Relaxed point defects in BeCu (Pm-3m)

Each is one defect in a periodic cell, named by the atoms that it adds and removes. Nearby atoms may have rearranged, and its site needn't be the most stable one. Unless it was free, the lattice is the bulk crystal's, which may come from another functional.

One Cu vacancy (Be32Cu31), relaxed in r2SCAN:
63
Lattice="5.3461 -5.3461 -5.3461 5.3461 5.3461 -5.3461 5.3461 5.3461 5.3461" pbc="T T T"
Cu 6.683 1.337 -6.683
Cu 9.397 1.337 -6.724
Cu 6.683 -1.378 -6.641
Be 8.04 0.023 -5.367
Be 8.04 2.65 -5.367
Be 5.432 -2.759 -5.26
Be 10.671 2.694 -5.323
Cu 4.051 -1.378 -4.01
Cu 6.683 -1.269 -4.01
Cu 4.01 1.337 -4.01
Cu 6.683 1.337 -4.01
Cu 9.356 1.337 -4.01
Cu 6.683 3.942 -4.01
Cu 12.029 4.01 -4.01
Cu 4.051 4.051 -4.01
Cu 9.314 4.051 -4.01
Be 5.432 -2.759 -2.759
Be 5.432 5.432 -2.759
Be 7.933 5.432 -2.759
Be 5.325 0.023 -2.652
Be 8.04 0.023 -2.652
Be 5.325 2.65 -2.652
Be 8.04 2.65 -2.652
Be 10.671 2.694 -2.696
Be 10.716 5.325 -2.652
Be 13.342 5.325 -2.652
Cu 6.683 -1.378 -1.378
Cu 6.683 4.051 -1.378
Cu 9.314 6.683 -1.378
Cu 1.337 -1.295 -1.295
Cu 4.01 -1.337 -1.337
Cu 3.968 1.337 -1.295
Cu 6.683 1.337 -1.337
Cu 9.397 1.337 -1.295
Cu 4.01 4.01 -1.337
Cu 9.356 4.01 -1.337
Cu 6.683 6.683 -1.269
Be 5.37 -0.021 -0.021
Be 7.996 -0.021 -0.021
Be 5.37 2.694 -0.021
Be 7.996 2.694 -0.021
Be 5.325 5.325 0.023
Be 8.04 5.325 0.023
Be 10.671 5.37 -0.021
Be 8.04 8.04 0.023
Be 10.671 7.996 -0.021
Be 0.086 0.086 0.086
Be 2.587 0.086 0.086
Be 2.587 2.587 0.086
Cu 4.077 1.337 1.337
Cu 6.683 1.337 1.337
Cu 9.288 1.337 1.337
Cu 3.968 3.968 1.337
Cu 6.683 4.01 1.337
Cu 6.683 6.683 1.337
Be 2.587 2.587 2.587
Be 5.325 5.325 2.65
Be 8.04 5.325 2.65
Be 8.04 8.04 2.65
Be 5.37 2.694 2.694
Be 7.996 2.694 2.694
Cu 6.683 6.683 3.942
Cu 4.01 4.01 4.01

One Be vacancy (Be31Cu32), relaxed in r2SCAN:
63
Lattice="5.3461 -5.3461 -5.3461 5.3461 5.3461 -5.3461 5.3461 5.3461 5.3461" pbc="T T T"
Be 8.044 0 -8.044
Cu 6.693 -1.335 -6.693
Cu 6.693 1.335 -6.693
Cu 9.345 1.347 -6.682
Be 5.346 -2.607 -5.346
Be 5.346 0 -5.346
Be 8.019 0 -5.346
Be 5.346 2.607 -5.346
Be 7.994 2.698 -5.346
Be 10.692 2.673 -5.346
Cu 4.048 -4.048 -4.048
Cu 3.999 -1.335 -3.999
Cu 6.693 -1.335 -3.999
Cu 3.999 1.335 -3.999
Cu 6.693 1.335 -3.999
Cu 9.345 1.347 -4.011
Cu 4.048 4.048 -4.048
Cu 6.644 4.048 -4.048
Cu 9.357 3.999 -3.999
Cu 12.028 3.999 -3.999
Be 2.673 -2.673 -2.673
Be 5.346 -2.698 -2.698
Be 5.346 0 -2.673
Be 2.673 2.673 -2.673
Be 5.346 2.698 -2.698
Be 8.019 2.673 -2.673
Be 7.994 5.346 -2.698
Be 10.692 5.346 -2.673
Be 2.648 0 -2.648
Be 8.044 0 -2.648
Be 10.692 2.648 -2.648
Be 5.346 5.346 -2.607
Cu 1.298 -1.298 -1.298
Cu 4.011 -1.347 -1.347
Cu 6.682 -1.347 -1.347
Cu 1.298 1.298 -1.298
Cu 4.011 1.347 -1.347
Cu 6.682 1.347 -1.347
Cu 9.394 1.298 -1.298
Cu 3.999 3.999 -1.335
Cu 6.693 3.999 -1.335
Cu 9.345 4.011 -1.347
Cu 6.693 6.693 -1.335
Cu 9.345 6.682 -1.347
Be 2.739 0 0
Be 5.346 0 0
Be 7.953 0 0
Be 2.648 2.648 0
Be 8.044 2.648 0
Be 5.346 2.673 0
Be 5.346 5.346 0
Be 8.019 5.346 0
Be 8.044 8.044 0
Cu 1.298 1.298 1.298
Cu 4.011 1.347 1.347
Cu 6.682 1.347 1.347
Cu 3.999 3.999 1.335
Cu 6.693 3.999 1.335
Cu 6.693 6.693 1.335
Be 5.346 5.346 2.607
Be 2.673 2.673 2.673
Be 5.346 2.698 2.698
Cu 4.048 4.048 4.048
